Relaxed structures: P63/mmc RhTe(10-11) on Fm-3m Cu(111)

4 cells of RhTe(10-11) on 19 of Cu(111), with [1-10-1] along [3-41]; the film is strained by +3.0% and −4.7% in the plane and +1.5% along its normal. The learned potential PET-MAD placed the film on the substrate, for up to three pairs of terminations. DFT then relaxed up to 6 Å on each side of the interface, with the rest of the substrate held and the rest of the film rigid, and the same atoms of each slab alone.

The interface (114 Cu, 32 Rh and 32 Te atoms), relaxed in r2SCAN+rVV10:
178
Lattice="-2.5239 8.7432 0 -11.3577 -2.1858 0 0 0 35.84" pbc="T T F"
Cu -10.095 -1.462 6.736
Cu -11.357 0.724 6.736
Cu -8.833 0.724 6.736
Cu -6.309 0.724 6.736
Cu -3.785 0.724 6.736
Cu -1.261 0.724 6.736
Cu -12.619 2.91 6.736
Cu -10.095 2.909 6.736
Cu -7.571 2.91 6.736
Cu -5.047 2.91 6.736
Cu -2.523 2.91 6.736
Cu -11.357 5.095 6.736
Cu -8.833 5.095 6.736
Cu -6.309 5.095 6.736
Cu -3.785 5.095 6.736
Cu -10.095 7.281 6.736
Cu -7.571 7.281 6.736
Cu -5.047 7.281 6.736
Cu -2.523 7.281 6.736
Cu -11.358 -0.734 8.764
Cu -8.834 -0.734 8.764
Cu -6.31 -0.734 8.764
Cu -10.096 1.452 8.764
Cu -7.572 1.452 8.764
Cu -5.048 1.452 8.764
Cu -2.524 1.452 8.764
Cu -11.358 3.638 8.764
Cu -8.834 3.638 8.764
Cu -6.31 3.638 8.764
Cu -3.786 3.638 8.764
Cu -1.262 3.638 8.764
Cu -12.62 5.824 8.764
Cu -10.096 5.824 8.764
Cu -7.572 5.824 8.764
Cu -5.048 5.824 8.764
Cu -2.524 5.824 8.764
Cu -6.31 8.009 8.764
Cu -3.786 8.009 8.764
Cu -11.353 -2.184 10.796
Cu -10.091 0.002 10.796
Cu -7.567 0.002 10.796
Cu -5.043 0.002 10.796
Cu -2.519 0.002 10.796
Cu -11.353 2.188 10.796
Cu -8.829 2.188 10.796
Cu -6.305 2.188 10.796
Cu -3.781 2.188 10.796
Cu -1.257 2.188 10.796
Cu -12.615 4.374 10.796
Cu -10.091 4.374 10.796
Cu -7.567 4.374 10.796
Cu -5.043 4.374 10.796
Cu -2.519 4.374 10.796
Cu -11.353 6.559 10.796
Cu -8.829 6.56 10.796
Cu -6.305 6.56 10.796
Cu -3.781 6.559 10.796
Cu -11.363 0.738 12.838
Cu -6.285 0.724 12.847
Cu -3.772 0.74 12.846
Cu -10.077 2.915 12.838
Cu -11.342 5.106 12.839
Cu -3.788 5.111 12.845
Cu -7.571 7.285 12.833
Cu -5.038 7.285 12.839
Cu -2.517 7.301 12.839
Cu -7.578 -1.457 12.863
Cu -10.091 -1.431 12.852
Cu -8.815 0.726 12.857
Cu -1.26 0.745 12.856
Cu -12.616 2.924 12.851
Cu -7.549 2.91 12.852
Cu -5.04 2.926 12.852
Cu -2.524 2.938 12.852
Cu -8.825 5.107 12.85
Cu -6.306 5.104 12.869
Cu -12.57 5.841 14.848
Cu -6.306 8.005 14.847
Cu -6.318 -0.758 14.888
Cu -11.358 -0.704 14.905
Cu -10.095 1.431 14.857
Cu -7.504 1.416 14.896
Cu -5.02 1.486 14.899
Cu -2.509 1.504 14.906
Cu -11.32 3.635 14.865
Cu -8.784 3.635 14.875
Cu -6.277 3.64 14.939
Cu -1.262 3.644 14.922
Cu -3.79 3.684 14.914
Cu -10.078 5.812 14.933
Cu -7.57 5.832 14.912
Cu -5.042 5.838 14.937
Cu -2.535 5.851 14.876
Cu -3.796 8.025 14.883
Cu -8.838 -0.746 14.972
Cu -5.094 0.021 16.816
Cu -8.826 2.095 16.783
Cu -12.627 4.377 16.822
Cu -13.78 6.536 16.804
Cu -2.633 0.065 16.882
Cu -11.317 2.204 16.896
Cu -3.76 2.304 16.929
Cu -9.983 4.288 16.945
Cu -7.511 4.397 16.937
Cu -2.531 4.418 16.929
Cu -6.327 6.592 16.938
Cu -7.582 -0.073 17.01
Cu -10.137 -0.045 17.022
Cu -8.853 6.515 16.998
Cu -3.798 6.65 16.995
Cu -1.226 2.144 17.089
Cu -6.301 2.18 17.067
Cu -5.04 4.426 17.063
Cu -11.304 6.459 17.109
Rh -1.161 0.015 18.874
Rh -4.526 1.242 19.017
Rh -8.151 3.05 18.961
Rh -11.408 4.512 19.009
Te -8.868 0.648 19.248
Te -12.467 2.252 19.208
Te -7.804 7.604 19.189
Rh -3.686 3.941 19.318
Rh -6.541 5.339 19.267
Te -4.27 6.44 19.61
Rh -10.272 7.082 19.607
Rh -11.29 0.088 19.855
Te -5.953 2.964 20.217
Te -12.822 6.283 20.207
Te -9.263 4.78 20.343
Te -2.458 1.599 20.373
Rh -2.112 5.868 21.108
Rh -5.918 7.875 21.133
Rh -6.964 0.701 21.199
Rh -10.517 2.608 21.267
Te -7.836 -1.478 22.513
Te -11.286 0.173 22.533
Te -6.828 5.675 22.544
Te -3.414 4.047 22.56
Te -8.431 2.107 22.928
Rh -5.956 3.084 22.871
Rh -12.852 6.336 22.871
Te -4.945 0.53 23.009
Rh -2.479 1.52 23.002
Rh -9.271 4.666 22.974
Te -11.811 3.887 23.168
Te -3.998 7.748 23.159
Rh -9.302 -0.011 24.297
Rh -1.415 3.814 24.297
Rh -4.885 5.453 24.297
Rh -8.356 7.092 24.297
Te -2.4 1.476 25.676
Te -5.87 3.115 25.676
Te -9.341 4.755 25.676
Te -12.811 6.394 25.676
Te -7.363 -0.375 25.961
Te -10.834 1.264 25.961
Te -2.946 5.089 25.961
Te -6.417 6.729 25.961
Rh -4.884 0.474 26.236
Rh -8.355 2.114 26.236
Rh -11.825 3.753 26.236
Rh -3.938 7.578 26.236
Rh -11.686 -0.747 27.425
Rh -3.799 3.079 27.425
Rh -7.269 4.718 27.425
Rh -10.74 6.357 27.425
Rh -7.114 0.146 28.413
Rh -10.585 1.785 28.413
Rh -2.697 5.61 28.413
Rh -6.168 7.25 28.413
Te -4.654 0.915 28.828
Te -8.124 2.554 28.828
Te -11.595 4.194 28.828
Te -3.707 8.019 28.828
Te -9.571 -0.658 29.122
Te -1.684 3.167 29.122
Te -5.154 4.806 29.122
Te -8.624 6.446 29.122

The strained slab of P63/mmc RhTe(10-11) alone (32 Rh and 32 Te atoms), relaxed in r2SCAN+rVV10:
64
Lattice="-2.5239 8.7432 0 -11.3577 -2.1858 0 0 0 24" pbc="T T F"
Te -2.397 1.63 6.788
Te -4.651 6.143 7.225
Te -5.925 2.929 7.345
Te -9.369 0.387 7.483
Te -12.327 2.521 7.593
Te -8.089 7.627 7.762
Rh -3.381 3.847 8.105
Rh -6.91 5.25 8.3
Rh -10.703 7.03 8.331
Rh -11.826 0.141 8.361
Rh -4.336 1.135 8.373
Rh -1.842 -0.271 8.453
Rh -8.113 2.306 8.509
Te -9.508 4.574 8.525
Te -13.137 6.019 8.603
Rh -1.912 5.825 9.643
Rh -10.645 2.479 9.733
Rh -6.682 0.297 9.756
Rh -4.556 6.004 9.783
Rh -5.788 2.958 10.02
Rh -6.689 7.675 9.989
Rh -2.51 1.446 10.477
Te -3.404 3.907 10.766
Te -11.378 0.138 10.911
Te -6.898 5.275 10.909
Te -10.423 7.086 10.915
Te -8.357 2.051 11.118
Rh -9.371 4.615 11.305
Rh -12.939 6.322 11.261
Te -4.902 0.814 11.545
Te -4.106 7.853 11.465
Te -11.817 3.884 11.691
Rh -9.318 -0.036 12.627
Rh -1.431 3.789 12.627
Rh -4.902 5.429 12.627
Rh -8.372 7.068 12.627
Te -2.416 1.452 14.007
Te -5.886 3.091 14.007
Te -9.357 4.73 14.007
Te -12.827 6.37 14.007
Te -7.379 -0.4 14.291
Te -10.85 1.24 14.291
Te -2.962 5.065 14.291
Te -6.433 6.704 14.291
Rh -4.901 0.45 14.566
Rh -8.371 2.089 14.566
Rh -11.841 3.729 14.566
Rh -3.954 7.554 14.566
Rh -11.702 -0.771 15.755
Rh -3.815 3.054 15.755
Rh -7.285 4.693 15.755
Rh -10.756 6.333 15.755
Rh -7.13 0.121 16.743
Rh -10.601 1.761 16.743
Rh -2.713 5.586 16.743
Rh -6.184 7.225 16.743
Te -4.67 0.89 17.158
Te -8.14 2.53 17.158
Te -11.611 4.169 17.158
Te -3.723 7.994 17.158
Te -9.587 -0.682 17.453
Te -1.7 3.143 17.453
Te -5.17 4.782 17.453
Te -8.641 6.421 17.453

The interface (114 Cu, 32 Rh and 32 Te atoms), relaxed in r2SCAN+rVV10:
178
Lattice="-2.5239 8.7432 0 -11.3577 -2.1858 0 0 0 35.84" pbc="T T F"
Cu -10.095 -1.462 6.593
Cu -11.357 0.724 6.593
Cu -8.833 0.724 6.593
Cu -6.309 0.724 6.593
Cu -3.785 0.724 6.593
Cu -1.261 0.724 6.593
Cu -12.619 2.91 6.593
Cu -10.095 2.909 6.593
Cu -7.571 2.91 6.593
Cu -5.047 2.91 6.593
Cu -2.523 2.91 6.593
Cu -11.357 5.095 6.593
Cu -8.833 5.095 6.593
Cu -6.309 5.095 6.593
Cu -3.785 5.095 6.593
Cu -10.095 7.281 6.593
Cu -7.571 7.281 6.593
Cu -5.047 7.281 6.593
Cu -2.523 7.281 6.593
Cu -11.358 -0.734 8.62
Cu -8.834 -0.734 8.62
Cu -6.31 -0.734 8.62
Cu -10.096 1.452 8.62
Cu -7.572 1.452 8.62
Cu -5.048 1.452 8.62
Cu -2.524 1.452 8.62
Cu -11.358 3.638 8.62
Cu -8.834 3.638 8.62
Cu -6.31 3.638 8.62
Cu -3.786 3.638 8.62
Cu -1.262 3.638 8.62
Cu -12.62 5.824 8.62
Cu -10.096 5.824 8.62
Cu -7.572 5.824 8.62
Cu -5.048 5.824 8.62
Cu -2.524 5.824 8.62
Cu -6.31 8.009 8.62
Cu -3.786 8.009 8.62
Cu -11.353 -2.184 10.653
Cu -10.091 0.002 10.653
Cu -7.567 0.002 10.653
Cu -5.043 0.002 10.653
Cu -2.519 0.002 10.653
Cu -11.353 2.188 10.653
Cu -8.829 2.188 10.653
Cu -6.305 2.188 10.653
Cu -3.781 2.188 10.653
Cu -1.257 2.188 10.653
Cu -12.615 4.374 10.653
Cu -10.091 4.374 10.653
Cu -7.567 4.374 10.653
Cu -5.043 4.374 10.653
Cu -2.519 4.374 10.653
Cu -11.353 6.559 10.653
Cu -8.829 6.56 10.653
Cu -6.305 6.56 10.653
Cu -3.781 6.559 10.653
Cu -10.09 -1.455 12.707
Cu -11.337 0.729 12.702
Cu -8.813 0.731 12.7
Cu -6.296 0.737 12.708
Cu -1.256 0.733 12.714
Cu -3.783 0.751 12.71
Cu -12.6 2.924 12.697
Cu -10.081 2.917 12.717
Cu -7.569 2.929 12.714
Cu -5.052 2.926 12.71
Cu -2.514 2.919 12.693
Cu -11.351 5.106 12.719
Cu -8.838 5.108 12.712
Cu -6.299 5.103 12.698
Cu -3.769 5.112 12.696
Cu -10.079 7.285 12.709
Cu -7.556 7.295 12.696
Cu -5.032 7.302 12.7
Cu -2.514 7.299 12.722
Cu -8.82 -0.74 14.744
Cu -6.272 -0.733 14.743
Cu -3.763 -0.69 14.734
Cu -3.779 3.641 14.724
Cu -1.235 3.639 14.717
Cu -7.566 5.825 14.727
Cu -5.019 5.834 14.72
Cu -2.486 5.831 14.747
Cu -11.348 -0.732 14.762
Cu -10.046 1.438 14.755
Cu -7.545 1.486 14.751
Cu -5.048 1.483 14.789
Cu -2.51 1.461 14.766
Cu -11.323 3.647 14.768
Cu -8.825 3.666 14.79
Cu -6.312 3.654 14.787
Cu -12.6 5.835 14.792
Cu -10.099 5.84 14.798
Cu -3.765 8.017 14.793
Cu -7.53 0.05 16.689
Cu -11.305 2.186 16.73
Cu -2.482 4.334 16.724
Cu -6.269 6.609 16.669
Cu -10.078 -0.048 16.803
Cu -5.026 0.029 16.812
Cu -2.489 0.005 16.844
Cu -8.804 2.2 16.805
Cu -3.749 2.174 16.806
Cu -1.258 2.163 16.791
Cu -12.582 4.344 16.805
Cu -5.053 4.376 16.763
Cu -13.847 6.524 16.843
Cu -3.745 6.54 16.8
Cu -8.83 6.556 16.793
Cu -6.286 2.226 16.902
Cu -10.066 4.379 16.871
Cu -7.538 4.395 16.864
Cu -11.336 6.541 16.901
Te -8.013 -0.656 19.028
Te -11.491 1.001 18.995
Te -3.643 4.822 18.99
Te -7.1 6.396 19.016
Rh -10.482 -1.55 19.247
Rh -2.613 2.261 19.215
Rh -6.141 3.84 19.218
Rh -9.605 5.52 19.246
Te -5.088 1.409 19.31
Te -1.609 -0.19 19.374
Te -8.61 3.067 19.356
Te -12.069 4.722 19.384
Rh -5.998 -0.784 20.758
Rh -9.489 0.86 20.77
Rh -1.608 4.682 20.771
Rh -5.07 6.324 20.768
Te -10.436 -1.405 21.903
Te -2.555 2.404 21.881
Te -6.024 4.038 21.882
Te -9.492 5.696 21.901
Rh -1.538 -0.079 22.2
Rh -5.011 1.553 22.2
Rh -8.499 3.207 22.18
Rh -11.968 4.847 22.188
Te -7.492 0.636 22.464
Te -10.976 2.281 22.468
Te -3.085 6.096 22.469
Te -6.544 7.737 22.47
Rh -11.946 -0.009 23.672
Rh -4.059 3.804 23.676
Rh -7.52 5.446 23.67
Rh -10.994 7.089 23.672
Te -1.532 -0.084 24.978
Te -5.003 1.556 24.978
Te -8.473 3.195 24.978
Te -11.944 4.834 24.978
Rh -7.531 0.625 25.145
Rh -11.001 2.265 25.145
Rh -3.114 6.09 25.145
Rh -6.584 7.729 25.145
Te -10.026 -0.381 25.442
Te -2.139 3.444 25.442
Te -5.609 5.083 25.442
Te -9.08 6.723 25.442
Rh -3.051 1.224 26.7
Rh -6.521 2.864 26.7
Rh -9.992 4.503 26.7
Rh -13.462 6.142 26.7
Te -7.573 0.536 27.752
Te -11.044 2.176 27.752
Te -3.156 6.001 27.752
Te -6.627 7.64 27.752
Rh -10.077 -0.247 28.113
Rh -2.19 3.578 28.113
Rh -5.66 5.217 28.113
Rh -9.131 6.856 28.113
Rh -5.257 0.972 28.5
Rh -8.728 2.611 28.5
Rh -12.198 4.251 28.5
Rh -4.311 8.076 28.5
Te -1.019 1.564 29.275
Te -4.489 3.203 29.275
Te -7.96 4.843 29.275
Te -11.43 6.482 29.275

The strained slab of P63/mmc RhTe(10-11) alone (32 Rh and 32 Te atoms), relaxed in r2SCAN+rVV10:
64
Lattice="-2.5239 8.7432 0 -11.3577 -2.1858 0 0 0 24" pbc="T T F"
Te -8.104 -0.775 6.785
Te -11.574 0.865 6.785
Te -3.687 4.69 6.785
Te -7.157 6.329 6.785
Te -1.669 -0.159 6.979
Te -5.14 1.481 6.979
Te -8.61 3.12 6.979
Te -12.081 4.759 6.979
Rh -10.553 -1.544 7.487
Rh -2.666 2.281 7.487
Rh -6.136 3.921 7.487
Rh -9.607 5.56 7.487
Rh -5.991 -0.691 8.526
Rh -9.462 0.949 8.526
Rh -1.574 4.774 8.526
Rh -5.045 6.413 8.526
Rh -1.44 0.173 9.558
Rh -4.91 1.812 9.558
Rh -8.38 3.451 9.558
Rh -11.851 5.091 9.558
Te -10.304 -1.132 9.948
Te -2.417 2.693 9.948
Te -5.887 4.333 9.948
Te -9.357 5.972 9.948
Te -3.902 -0.678 10.224
Te -7.372 0.961 10.224
Te -10.843 2.6 10.224
Te -2.955 6.425 10.224
Rh -0.621 2.015 11.724
Rh -4.091 3.654 11.724
Rh -7.562 5.293 11.724
Rh -11.032 6.933 11.724
Te -1.512 -0.115 12.924
Te -4.982 1.524 12.924
Te -8.453 3.163 12.924
Te -11.923 4.803 12.924
Rh -7.51 0.594 13.091
Rh -10.981 2.233 13.091
Rh -3.093 6.058 13.091
Rh -6.564 7.697 13.091
Te -10.006 -0.413 13.388
Te -2.119 3.412 13.388
Te -5.589 5.051 13.388
Te -9.059 6.691 13.388
Rh -3.031 1.192 14.646
Rh -6.501 2.832 14.646
Rh -9.971 4.471 14.646
Rh -13.442 6.111 14.646
Te -7.553 0.505 15.698
Te -11.023 2.144 15.698
Te -3.136 5.969 15.698
Te -6.606 7.608 15.698
Rh -10.057 -0.279 16.059
Rh -2.17 3.546 16.059
Rh -5.64 5.185 16.059
Rh -9.111 6.825 16.059
Rh -5.237 0.94 16.446
Rh -8.707 2.579 16.446
Rh -12.178 4.219 16.446
Rh -4.29 8.044 16.446
Te -0.998 1.532 17.221
Te -4.469 3.171 17.221
Te -7.939 4.811 17.221
Te -11.41 6.45 17.221
